Relaxed crystal structures

La2GeAs (Cmcm), relaxed in r2SCAN:
{"group": "Cmcm", "cell": {"a": 4.491, "b": 24.259, "c": 4.23}, "sites": [["La", "4c", 0, 0.0654, 0.25], ["La", "4c", 0, 0.3124, 0.25], ["Ge", "4c", 0, 0.4636, 0.25], ["As", "4c", 0, 0.1876, 0.25]]}

Pr2GeAs (Cmcm), relaxed in r2SCAN:
{"group": "Cmcm", "cell": {"a": 4.418, "b": 23.743, "c": 4.174}, "sites": [["Pr", "4c", 0, 0.0652, 0.25], ["Pr", "4c", 0, 0.313, 0.25], ["Ge", "4c", 0, 0.4617, 0.25], ["As", "4c", 0, 0.1877, 0.25]]}
